Relaxed point defects in Li2Sn3O7 (Pnma)

Each is one defect in a periodic cell, named by the atoms that it adds and removes. Nearby atoms may have rearranged, and its site needn't be the most stable one. Unless it was free, the lattice is the bulk crystal's, which may come from another functional.

One interstitial H atom (HLi24O84Sn36, charge +1), loosely relaxed in r2SCAN+rVV10:
145
Lattice="0 9.3388 0 0 0 11.32 16.7482 0 0" pbc="T T T"
Li 3.401 2.276 0.289
Li 3.428 5.387 0.3
Li 3.401 8.489 0.291
O 15.319 0.883 0.364
O 15.318 3.997 0.367
O 15.319 7.11 0.368
O 7.665 3.892 0.84
O 7.661 7.031 0.84
O 7.553 0.795 0.907
O 12.836 2.407 0.98
O 12.849 5.523 0.99
O 12.835 8.639 0.98
Li 0.706 0.917 1.195
Li 0.709 4.032 1.195
Li 0.707 7.141 1.193
Sn 8.964 2.392 1.341
Sn 8.911 5.471 1.332
Sn 8.956 8.549 1.342
H 6.715 0.812 1.504
O 10.24 0.807 1.479
O 10.295 3.944 1.473
O 10.293 7.019 1.478
Sn 14.936 2.429 1.705
Sn 14.938 5.542 1.71
Sn 14.935 8.656 1.706
O 3.349 2.382 2.103
O 3.328 5.502 2.114
O 3.347 8.612 2.105
Sn 12.123 0.84 2.322
O 0.097 2.43 2.348
Sn 12.135 3.955 2.343
Sn 12.135 7.066 2.342
O 0.097 8.656 2.348
O 0.1 5.542 2.35
O 5.843 0.846 2.767
O 14.135 0.865 2.821
O 14.144 3.974 2.829
O 14.144 7.095 2.829
O 5.793 3.964 2.854
O 5.793 7.082 2.86
Sn 3.76 0.828 3.296
O 8.465 2.402 3.299
Sn 3.766 3.946 3.297
O 8.467 5.532 3.313
Sn 3.766 7.057 3.304
O 8.46 8.65 3.302
O 11.639 2.387 3.507
O 11.669 5.508 3.533
O 11.641 8.626 3.512
Sn 6.571 2.429 3.991
Sn 6.565 5.527 3.988
Sn 6.566 8.627 4.005
O 1.921 0.809 4.15
O 1.932 3.917 4.16
O 1.929 7.038 4.162
Sn 0.553 2.355 4.333
Sn 0.562 5.466 4.335
Sn 0.554 8.58 4.333
Li 9.157 0.897 4.425
Li 9.122 4.036 4.481
Li 9.146 7.122 4.452
O 4.494 2.371 4.648
O 4.479 5.51 4.681
O 4.493 8.656 4.656
O 16.044 0.791 4.816
O 16.049 3.906 4.816
O 16.05 7.014 4.817
O 6.937 0.87 5.293
Li 11.851 2.305 5.328
O 6.979 3.978 5.318
Li 11.868 5.409 5.345
O 6.956 7.09 5.331
Li 11.874 8.517 5.327
Li 4.885 0.827 5.998
O 9.812 2.268 6.037
Li 4.83 3.944 6.002
Li 4.882 7.037 6.004
O 9.811 8.476 6.036
O 9.802 5.372 6.056
O 0.734 2.329 6.448
O 0.733 8.557 6.448
O 0.737 5.443 6.45
O 12.29 0.725 6.632
O 12.288 3.84 6.64
O 12.29 6.953 6.643
Sn 16.219 0.766 6.932
Li 7.674 2.262 6.888
Sn 16.222 3.879 6.931
Li 7.646 5.342 6.949
Sn 16.222 6.992 6.932
Li 7.666 8.429 6.907
O 14.856 2.313 7.105
O 14.858 5.425 7.106
O 14.856 8.537 7.106
Sn 10.227 0.709 7.356
Sn 10.22 3.827 7.389
Sn 10.219 6.937 7.387
O 5.125 0.714 7.809
O 5.119 3.827 7.802
O 5.122 6.939 7.809
O 8.307 0.708 7.994
Sn 13.028 2.296 7.987
Sn 13.033 5.406 7.994
Sn 13.028 8.518 7.99
O 8.319 3.808 8.074
O 8.319 6.947 8.075
O 2.633 2.242 8.463
O 11.005 2.266 8.495
O 2.639 5.356 8.466
O 11.015 5.388 8.502
O 2.633 8.47 8.464
O 11.004 8.507 8.497
O 16.67 0.683 8.92
O 16.673 3.796 8.919
O 16.673 6.908 8.92
Sn 4.637 2.27 8.986
Sn 4.648 5.379 8.994
Sn 4.637 8.493 8.988
O 13.486 0.741 9.172
O 13.487 3.85 9.18
O 13.486 6.966 9.181
Sn 1.824 0.679 9.573
Sn 1.827 3.792 9.573
Sn 1.827 6.903 9.572
Sn 7.822 0.764 9.938
O 6.474 2.302 9.88
O 6.485 5.418 9.871
O 6.477 8.538 9.877
Li 16.01 2.19 10.046
Sn 7.844 3.876 10.046
Sn 7.841 6.99 10.046
Li 16.014 5.298 10.052
Li 16.018 8.412 10.053
O 3.911 0.699 10.331
O 3.91 3.809 10.329
O 3.91 6.926 10.329
O 9.099 5.443 10.542
O 9.058 2.271 10.57
O 9.057 8.616 10.571
O 1.439 2.225 10.917
O 1.438 5.337 10.917
O 1.436 8.45 10.916
Li 13.311 0.84 10.986
Li 13.299 3.954 10.993
Li 13.3 7.063 10.995

One interstitial H atom (HLi24O84Sn36, charge -1), loosely relaxed in r2SCAN+rVV10:
145
Lattice="0 9.3388 0 0 0 11.32 16.7482 0 0" pbc="T T T"
Li 3.482 2.361 0.312
O 15.281 3.849 0.329
O 15.281 6.977 0.327
Li 3.478 8.557 0.323
O 15.372 0.744 0.374
Li 3.515 5.467 0.399
O 7.632 0.77 0.8
O 7.65 3.891 0.791
O 7.649 6.985 0.793
O 12.856 2.301 0.963
O 12.843 5.422 0.958
O 12.857 8.542 0.961
Li 0.664 0.732 1.119
H 4.183 0.795 1.052
Sn 8.883 2.325 1.32
Sn 8.924 5.436 1.284
Sn 8.879 8.547 1.324
O 10.252 0.762 1.502
O 10.274 3.866 1.473
O 10.273 6.998 1.474
Li 1.145 3.751 1.551
Li 1.145 7.041 1.569
Sn 14.951 2.315 1.709
Sn 14.992 5.417 1.672
Sn 14.953 8.518 1.707
O 2.973 2.616 2.124
O 3.021 8.281 2.141
O 3.27 5.445 2.231
Sn 12.122 0.756 2.312
Sn 12.134 3.875 2.306
Sn 12.134 6.977 2.306
O 0.094 2.301 2.387
O 0.127 5.415 2.396
O 0.099 8.529 2.382
O 14.149 0.748 2.806
Sn 3.662 0.787 2.762
O 5.744 3.841 2.847
O 14.158 3.881 2.802
O 14.159 6.957 2.802
O 5.725 0.72 2.919
O 5.753 6.968 2.858
O 8.395 2.3 3.284
O 8.47 5.395 3.268
O 8.4 8.497 3.29
Sn 3.734 3.897 3.439
O 11.7 2.319 3.503
O 11.685 5.426 3.503
Sn 3.747 6.976 3.456
O 11.701 8.532 3.503
Sn 6.569 5.397 3.926
Sn 6.493 2.272 4.024
Sn 6.501 8.519 4.042
O 2.014 0.768 4.105
O 1.884 3.924 4.298
O 1.883 6.956 4.285
Li 9.007 0.714 4.424
Sn 0.599 2.326 4.364
Li 9.061 3.8 4.42
Sn 0.491 5.443 4.403
Li 9.059 6.951 4.423
Sn 0.6 8.561 4.361
O 4.444 2.347 4.672
O 4.481 8.44 4.745
O 16.091 0.775 4.835
O 4.507 5.408 4.755
O 16.023 3.858 4.876
O 16.024 7.034 4.873
O 7.109 0.731 5.286
Li 11.83 2.363 5.317
O 6.977 3.855 5.298
Li 11.823 5.471 5.317
O 6.998 6.916 5.303
Li 11.828 8.579 5.317
Li 4.115 0.736 5.873
O 9.838 2.381 6.005
Li 4.984 3.866 5.986
O 9.828 5.489 6.011
Li 4.996 6.946 5.996
O 9.84 8.597 6.007
O 0.744 2.324 6.484
O 0.716 5.452 6.508
O 0.746 8.578 6.482
O 12.304 0.809 6.624
O 12.298 3.92 6.623
O 12.297 7.036 6.623
Li 7.632 2.355 6.887
Li 7.642 5.509 6.863
Li 7.622 8.665 6.897
Sn 16.221 0.785 6.957
Sn 16.231 3.89 6.986
Sn 16.232 7.019 6.984
O 14.863 2.341 7.137
O 14.866 5.459 7.146
O 14.863 8.575 7.135
Sn 10.216 0.815 7.341
Sn 10.21 3.929 7.351
Sn 10.21 7.042 7.352
O 5.011 0.789 7.621
O 5.126 3.93 7.783
O 5.132 6.986 7.792
O 8.329 0.818 8.026
Sn 13.018 2.36 7.984
O 8.312 3.924 8.016
Sn 13.02 5.472 7.978
O 8.313 7.045 8.019
Sn 13.018 8.585 7.983
O 2.625 2.39 8.437
O 2.626 8.546 8.438
O 11.002 2.367 8.469
O 2.643 5.468 8.493
O 11.004 5.482 8.468
O 11.002 8.597 8.47
O 16.683 0.801 8.938
Sn 4.657 2.335 8.89
Sn 4.658 8.584 8.892
O 16.697 3.918 8.967
Sn 4.651 5.458 9.003
O 16.699 7.031 8.965
O 13.462 0.802 9.175
O 13.458 3.915 9.17
O 13.46 7.029 9.169
Sn 1.861 0.801 9.536
Sn 1.861 3.915 9.626
Sn 1.862 7.025 9.626
O 6.498 2.327 9.771
O 6.498 5.452 9.842
O 6.498 8.58 9.771
Sn 7.863 0.78 10.011
Sn 7.853 3.889 10.001
Sn 7.854 7.009 10.003
Li 16.088 2.392 10.122
Li 16.088 5.49 10.13
Li 16.084 8.578 10.113
O 3.944 0.795 10.161
O 3.943 3.89 10.324
O 3.942 7.037 10.325
O 9.105 2.334 10.517
O 9.114 5.446 10.491
O 9.104 8.56 10.519
O 1.47 2.322 10.913
O 1.477 8.624 10.917
Li 13.335 0.758 10.992
Li 13.329 3.876 10.986
O 1.497 5.474 10.961
Li 13.328 6.98 10.986
